Relaxed structures: P-6m2 NbN(10-10) on P-6m2 TaN(10-10)

1 cell of NbN(10-10) on 1 of TaN(10-10), with [1-210] along [0001]; the film is strained by +2.0% and −2.3% in the plane and +0.2% along its normal. The learned potential PET-MAD placed the film on the substrate, for up to three pairs of terminations. DFT then relaxed up to 6 Å on each side of the interface, with the rest of the substrate held and the rest of the film rigid, and the same atoms of each slab alone.

The interface (10 N, 5 Nb and 5 Ta atoms), relaxed in r2SCAN+rVV10:
20
Lattice="2.8808 0 0 0 2.9305 0 0 0 38.4" pbc="T T F"
Ta 0.001 0.002 7.551
N 1.439 1.467 8.386
Ta 0.002 1.465 10.07
N 1.438 2.929 10.92
Ta 0 0 12.603
N 1.44 1.465 13.449
Ta 0 1.465 15.148
N 1.441 0 15.984
Ta 0.001 0 17.767
N 1.442 1.465 18.322
N 0.002 0 19.977
Nb 1.442 1.465 20.57
N 1.442 2.93 22.337
Nb 0.002 1.465 23.185
N 0.004 2.93 24.896
Nb 1.44 1.465 25.752
N 1.437 2.929 27.452
Nb 2.877 1.465 28.319
N 2.877 0.001 29.999
Nb 1.438 1.469 30.856

The strained slab of P-6m2 NbN(10-10) alone (5 N and 5 Nb atoms), relaxed in r2SCAN+rVV10:
10
Lattice="2.8808 0 0 0 2.9305 0 0 0 24" pbc="T T F"
N 0.004 2.93 6.546
Nb 1.444 1.465 7.157
N 1.445 2.929 8.926
Nb 0.005 1.464 9.774
N 0.006 2.929 11.491
Nb 1.443 1.464 12.347
N 1.44 2.929 14.047
Nb 2.879 1.464 14.914
N 2.88 0 16.594
Nb 1.441 1.469 17.451
